Relaxed structures: amorphous Al47Sc29Ta24 oxide

A learned potential made each cell by melting and quenching, and set its density. DFT then relaxed only the atoms.

A cell of the glass (Al14O52Sc9Ta7), relaxed in r2SCAN:
82
Lattice="10.0312 0 0 0 10.0312 0 0 0 10.0312" pbc="T T T"
Ta 6.815 5.332 0.004
O 7.552 9.705 0.355
O 6.833 7.213 0.516
O 3.066 6.379 0.635
Sc 4.314 0.565 0.815
O 5.65 4.088 1.103
O 4.663 8.484 1.122
Sc 3.611 4.404 1.178
O 0.527 9.819 1.4
O 7.894 5.125 1.591
O 3.317 2.069 1.686
O 7.851 2.207 1.656
Al 0.591 7.886 1.697
O 0.314 6.079 1.864
Sc 6.584 8.792 1.905
Al 3.677 7.321 2.092
O 5.485 0.468 2.488
Al 8.654 6.327 2.622
O 2.087 7.891 2.644
Sc 6.919 3.737 2.679
O 2.161 4.09 2.671
O 4.483 5.856 2.784
O 9.224 8.097 2.835
Al 0.835 5.077 3.242
O 7.045 7.148 3.221
Sc 9.855 0.362 3.344
Ta 2.365 2.179 3.314
O 0.445 2.203 3.435
O 2.078 0.277 3.717
O 4.282 8.125 3.779
O 7.614 9.831 3.802
O 9.124 5.106 3.867
Al 6.206 0.848 4.043
Al 2.645 8.699 4.126
O 6.654 2.51 4.225
Ta 5.34 6.471 4.419
Al 7.912 8.199 4.439
O 6.458 4.94 4.566
O 3.61 2.416 4.663
O 1.265 5.608 4.85
O 9.835 9.863 5.386
O 9.066 7.403 5.463
O 6.369 7.906 5.467
Al 9.6 5.7 5.572
O 2.031 8.051 5.621
O 5.418 0.532 5.705
Al 7.038 3.558 5.707
O 4.115 6.033 5.768
Al 4.484 2.046 6.154
Al 2.259 6.237 6.243
Al 0.393 8.274 6.328
O 7.877 2.057 6.361
O 8.467 4.575 6.435
O 5.494 3.433 6.647
Al 6.126 9.193 6.651
Ta 9.165 0.912 6.911
O 0.55 2.187 6.895
O 2.392 4.414 6.854
O 0.57 6.52 7.107
O 7.788 9.44 7.22
O 3.332 1.911 7.439
Sc 4.232 4.794 7.596
O 0.438 9.36 7.792
O 2.965 6.677 7.965
Ta 1.877 2.954 8.065
Al 8.824 4.551 8.161
O 5.651 8.515 8.194
O 8.15 6.1 8.749
O 0.41 4.312 8.76
O 8.987 1.184 8.877
Sc 7.599 8.22 8.942
O 5.287 5.778 8.982
Sc 1.391 6.102 9.134
O 7.625 3.625 9.16
Sc 4.183 7.614 9.249
O 3.071 4.045 9.304
O 1.472 1.666 9.492
O 2.891 9.42 9.596
Ta 1.087 9.861 9.574
O 5.66 1.455 9.67
O 0.562 7.825 9.926
Ta 7.477 1.665 9.983

A cell of the glass (Al14O52Sc9Ta7), relaxed in r2SCAN:
82
Lattice="10.0312 0 0 0 10.0312 0 0 0 10.0312" pbc="T T T"
O 6.516 6.488 0.164
Al 0.972 7.284 0.168
O 1.17 1.272 0.445
Sc 3.261 2.2 0.366
O 9.86 3.911 0.405
Sc 8.392 5.45 0.48
O 6.834 3.911 0.811
Ta 5.294 5.112 0.866
O 9.414 7.182 0.89
Al 3.557 7.829 1.16
O 6.191 1.054 1.301
O 1.873 8.315 1.367
Al 8.471 8.585 1.467
O 3.321 0.587 1.59
O 4.063 3.673 1.628
Al 7.348 2.365 1.674
Al 1.485 0.021 1.782
O 3.761 6.148 1.814
Al 9.897 3.642 2.174
Al 4.904 0.357 2.283
O 4.81 8.567 2.297
O 9.636 9.673 2.283
O 8.949 2.192 2.529
O 8.823 4.948 2.532
O 1.502 3.512 2.705
Al 2.946 4.644 2.767
O 6.115 5.832 2.886
O 7.502 8.126 2.906
O 6.579 3.008 3.274
O 1.471 0.821 3.423
Ta 5.709 7.51 3.626
Al 9.566 0.893 3.723
O 5.097 0.871 3.928
O 2.196 5.691 4.027
O 3.437 3.382 4.1
Sc 7.519 4.775 4.053
Al 1.872 2.415 4.217
O 2.546 8.47 4.197
Ta 5.169 2.76 4.525
O 0.188 2.315 4.898
Sc 8.476 8.252 4.879
O 8.118 0.839 4.964
O 4.474 6.721 4.998
O 8.16 6.35 5.121
O 6.406 8.523 5.075
Al 1.965 9.888 5.089
O 0.173 9.489 5.183
O 5.717 4.45 5.299
Ta 2.387 6.987 5.312
O 2.534 1.461 5.653
O 8.248 3.859 5.766
Sc 6.408 0.26 6.084
O 0.653 6.774 6.143
O 5.223 1.924 6.226
Ta 8.923 2.218 6.386
Al 4.798 5.556 6.438
O 2.363 8.965 6.682
Sc 9.122 5.532 6.757
O 3.653 4.21 6.982
O 8.357 8.358 7.055
O 3.177 6.541 7.211
Sc 3.514 2.251 7.329
Sc 0.214 9.079 7.259
O 7.474 1.458 7.4
O 5.972 6.475 7.418
O 0.074 1.085 7.706
O 9.659 3.541 7.734
O 6.055 9.272 7.872
Al 2.83 8.036 8.183
Ta 7.009 7.63 8.434
Al 2.812 4.916 8.503
O 8.479 6.205 8.523
O 1.153 8.353 8.82
O 2.179 3.139 8.861
O 4.533 1.597 8.991
Sc 6.569 0.727 9.226
Ta 0.04 2.328 9.314
O 4.408 4.925 9.336
O 1.787 5.902 9.541
O 3.918 8.109 9.529
O 8.354 1.805 9.941
O 7.574 8.958 9.96

A cell of the glass (Al13O49Sc8Ta7), relaxed in r2SCAN:
77
Lattice="9.8311 0 0 0 9.8311 0 0 0 9.8311" pbc="T T T"
O 5.081 2.613 0.06
Sc 7.887 2.988 0.127
O 0.261 9.634 0.205
O 8.306 7.44 0.33
O 2.807 7.851 0.297
Al 4.545 8.032 0.377
O 7.435 1.24 0.935
O 0.315 2.885 0.972
Ta 1.077 1.033 1.255
O 4.303 4.669 1.273
Al 6.181 0.024 1.51
O 1.711 5.578 1.724
Al 5.03 2.858 1.85
Al 0.383 4.419 1.904
O 5.261 8.294 1.909
O 8.672 5.2 2.031
O 6.706 3.395 2.146
Sc 1.956 7.611 2.159
Al 8.271 7.657 2.216
O 2.321 9.797 2.28
O 5.353 1.204 2.602
O 7.493 9.218 2.649
O 3.445 2.89 2.727
O 9.75 0.941 2.797
O 0.096 7.899 2.85
Sc 7.815 1.455 3.107
Ta 2.996 4.768 3.143
O 3.465 6.689 3.22
O 7.064 6.674 3.172
Ta 7.374 4.726 3.431
O 1.136 4.118 3.533
Sc 3.53 0.939 3.69
Sc 5.216 7.591 3.803
O 8.53 3.223 3.906
O 5.492 4.603 4.133
Sc 0.1 9.385 4.439
O 4.166 9.128 4.704
O 1.691 0.817 4.842
O 3.159 4.678 5.003
O 8.249 0.754 5.202
Sc 0.045 3.988 5.236
O 8.106 5.244 5.209
O 3.772 2.203 5.385
O 1.645 8.17 5.509
O 8.96 7.836 5.632
O 5.952 7.292 5.718
Ta 4.841 3.752 5.815
Al 7.625 6.786 5.943
O 6.378 2.751 5.958
Al 3.13 8.879 6.105
Al 2.238 1.764 6.179
Al 0.547 7.203 6.414
O 0.641 5.471 6.536
O 1.031 2.892 6.716
Ta 7.427 1.092 6.938
O 5.07 5.128 7.205
O 2.922 0.489 7.26
O 3.666 7.679 7.334
Al 5.392 6.875 7.382
O 5.634 0.744 7.461
O 7.32 6.667 7.697
O 3.98 3.085 7.836
O 8.255 9.48 7.86
O 8.126 2.382 8.055
Sc 1.007 4.344 8.155
O 0.76 7.607 8.174
Al 2.479 7.093 8.592
Ta 4.149 1.261 8.689
O 2.724 5.328 8.759
Al 9.199 8.551 8.996
Ta 4.655 4.554 9.213
O 9.225 4.817 9.162
Al 7.85 5.92 9.206
O 5.09 6.697 9.2
O 6.608 4.649 9.476
O 2.586 1.444 9.801
O 5.026 9.716 9.801

A cell of the glass (Al14O52Sc9Ta7), relaxed in r2SCAN:
82
Lattice="10.0312 0 0 0 10.0312 0 0 0 10.0312" pbc="T T T"
Ta 4.109 4.222 0.119
Sc 0.436 0.275 0.406
Sc 5.127 1.293 0.459
O 7.846 3.61 0.471
O 5.201 5.994 0.489
Sc 3.128 9.201 1.049
O 2.513 4.292 1.15
Ta 8.809 5.052 1.15
O 2.861 7.094 1.242
O 0.117 6.502 1.329
O 5.293 3.446 1.516
O 3.584 1.082 1.791
Sc 8.273 2.095 1.75
Al 4.506 6.878 1.843
O 6.656 0.71 1.853
O 4.89 8.574 2.041
O 1.376 9.224 2.08
O 9.854 1.101 2.174
O 9.839 3.833 2.201
O 7.374 5.406 2.398
Al 1.52 3.998 2.663
Sc 1.023 7.333 3.122
O 7.13 7.926 3.135
O 4.667 5.732 3.176
Ta 6.027 4.094 3.257
Ta 6.19 9.608 3.298
Al 0.625 0.18 3.476
Al 3.453 1.556 3.459
O 7.388 2.823 3.534
O 1.887 5.414 3.567
O 2.092 2.745 3.72
O 9.493 6.124 3.975
O 4.722 0.438 4.145
O 4.625 3.056 4.138
O 9.9 8.751 4.142
O 2.25 0.416 4.318
Ta 7.795 6.571 4.256
O 2.857 7.605 4.253
Al 3.339 5.91 4.36
O 7.512 0.174 4.505
O 6.675 5.118 4.828
O 9.825 1.156 4.991
Sc 3.524 9.115 5.349
Al 8.93 9.462 5.53
Sc 1.55 1.971 5.597
Sc 7.915 2.014 5.614
O 5.358 8.452 5.593
O 7.909 7.69 5.819
Al 4.519 3.284 5.919
O 3.899 5.034 5.881
O 6.086 2.74 6.453
O 3.349 2.268 6.694
Al 6.445 7.964 6.823
O 0.024 8.956 6.827
O 8.128 0.52 6.9
O 0.757 3.232 6.902
O 2.853 7.383 6.94
O 2.502 10.01 7.054
Al 3.916 6.056 7.333
O 8.323 3.165 7.577
O 5.568 6.635 7.687
Ta 1.499 8.449 7.729
Al 6.674 2.882 8.128
Al 3.083 1.274 8.272
O 7.295 8.496 8.262
Ta 10.008 2.956 8.547
O 0.336 7 8.537
Al 7.921 0.219 8.665
O 5.806 4.257 8.801
O 3.2 5.368 8.795
O 6.547 1.35 9.004
O 1.444 1.659 9.013
Al 8.753 7.652 8.994
Al 6.285 5.909 9.15
O 3.947 2.598 9.292
O 3.993 0.106 9.391
O 1.72 8.933 9.524
O 9.044 1.534 9.563
O 0.217 4.491 9.604
O 7.929 6.227 9.637
O 8.97 9.17 9.807
Sc 1.551 6.119 10.014

A cell of the glass (Al13O49Sc8Ta7), relaxed in r2SCAN:
77
Lattice="9.8311 0 0 0 9.8311 0 0 0 9.8311" pbc="T T T"
O 3.178 1.073 0.407
Al 7.282 3.522 0.486
Al 9.13 6.028 0.477
Sc 1.458 8.195 0.469
O 9.384 8.966 0.504
O 8.509 2.092 0.642
Ta 4.906 6.456 0.564
O 3.418 7.64 0.857
O 8.799 4.398 1.009
O 0.939 6.381 1.029
O 6.325 5.179 1.263
O 6.065 2.662 1.498
O 3.922 4.932 1.735
O 7.151 9.702 1.731
O 1.817 3.099 1.804
O 8.178 6.916 1.781
Al 8.511 8.641 1.996
Ta 2.588 1.277 2.236
Ta 9.634 2.94 2.151
O 2.03 9.21 2.321
Al 5.251 3.952 2.38
O 0.534 1.176 2.483
Sc 2.118 5.249 2.485
O 5.293 7.236 2.484
Al 3.721 8.254 2.552
O 4.319 0.143 2.696
Al 6.806 6.301 2.726
Sc 6.117 1.084 2.883
O 8.198 2.663 3.376
O 0.328 4.416 3.409
O 2.75 7.052 3.526
O 4.506 2.781 3.581
O 6.437 4.716 3.713
O 9.038 8.769 3.667
O 2.45 1.418 4.21
Sc 0.877 9.804 4.25
O 2.638 4.559 4.409
O 6.98 7.061 4.409
O 6.879 0.422 4.686
Al 7.738 3.739 4.677
Ta 3.376 2.894 5.224
Al 0.837 4.574 5.196
Ta 7.745 8.549 5.212
Sc 5.424 5.724 5.31
Al 2.56 7.078 5.267
O 9.671 1.126 5.456
O 1.992 8.739 5.635
O 8.87 4.706 5.662
O 4.152 7.036 5.997
O 7.028 2.991 6.077
O 1.549 3.108 6.066
O 1.264 6.114 6.067
O 4.492 4.165 6.226
O 9.103 8.003 6.333
O 4.284 1.595 6.487
Sc 6.532 1.181 6.631
O 6.551 8.821 6.705
O 6.483 5.67 6.951
Ta 0.181 1.836 7.149
Al 0.22 6.919 7.319
Al 2.228 9.126 7.32
Al 8.059 4.59 7.417
Sc 5.253 7.678 7.682
O 1.757 0.944 7.84
O 8.445 0.875 7.76
O 9.398 3.417 7.841
Al 5.255 4.405 7.877
O 3.839 9.143 7.969
O 1.333 7.936 8.255
Ta 4.07 1.326 8.542
O 9.008 6.006 8.462
O 5.897 0.945 8.713
O 4.234 3.141 8.654
O 6.848 3.932 8.666
O 4.447 5.811 8.674
O 6.048 7.669 9.554
Sc 7.806 0.417 9.658

A cell of the glass (Al15O52Sc8Ta7), relaxed in r2SCAN:
82
Lattice="10.0181 0 0 0 10.0181 0 0 0 10.0181" pbc="T T T"
O 5.074 4.441 0.028
Sc 9.051 2.508 0.204
O 7.63 8.651 0.2
O 0.552 8.287 0.261
Al 9.27 9.561 0.577
Ta 3.827 2.89 0.703
Sc 1.292 4.8 0.859
Al 6.212 1.183 1.125
O 5.445 6.892 1.116
O 7.952 1.099 1.199
O 7.498 4.18 1.506
O 0.465 2.871 1.617
O 3.071 4.261 1.942
O 5.619 9.759 1.913
O 0.407 0.024 1.99
O 3.003 1.584 2.038
Ta 6.516 8.098 2.011
O 5.52 2.464 2.255
O 0.48 6.106 2.395
Sc 1.257 8.028 2.381
O 8.267 7.708 2.625
Ta 1.126 1.592 2.869
Ta 6.576 4.038 3.146
O 3.061 8.067 3.42
O 5.041 5.106 3.459
Al 9.212 6.521 3.609
Sc 4.303 1.081 3.732
Al 3.128 4.134 3.709
O 5.759 7.708 3.702
O 1.61 3.182 3.977
O 7.805 5.289 3.994
Al 4.199 6.751 3.999
O 9.591 1.384 4.123
O 0.549 8.222 4.282
O 2.287 0.717 4.378
O 7.188 2.764 4.388
O 6.115 0.436 4.456
O 2.8 5.65 4.504
O 4.066 2.928 4.753
Ta 7.928 1.011 4.895
Sc 2.268 8.789 5.293
O 8.074 9.149 5.275
O 9.234 6.552 5.43
Sc 5.95 8.638 5.594
O 4.455 7.129 5.735
Sc 1.82 2.374 5.872
Al 7.859 5.486 5.867
Al 9.525 8.248 5.918
O 4.155 9.779 5.985
Al 2.454 5.7 6.252
O 6.21 4.444 6.417
Al 4.609 3.29 6.478
O 1.359 4.393 6.503
O 6.853 6.86 6.573
O 0.592 9.61 6.552
O 8.203 1.434 6.732
O 8.614 4.191 6.833
Al 5.24 6.005 6.894
O 1.906 7.268 6.87
O 3.861 4.859 6.992
O 5.757 2.082 7.132
O 3.355 2.042 7.151
Al 7.266 3.037 7.267
O 0.514 2.245 7.369
Al 9.725 0.732 7.553
Ta 4.469 0.509 7.737
Al 0.149 3.957 7.652
O 8.799 8.158 7.679
O 6.055 9.281 7.745
O 5.166 6.812 8.482
Ta 7.206 7.732 8.517
O 3.202 9.503 8.637
Sc 1.886 7.953 8.839
O 7.457 3.145 9.039
O 7.516 6.025 9.237
O 9.536 0.71 9.273
O 0.021 4.275 9.38
O 2.491 3.27 9.641
O 4.986 1.504 9.83
Al 6.877 4.556 9.907
Al 4.406 6.126 9.909
O 2.66 6.385 9.968
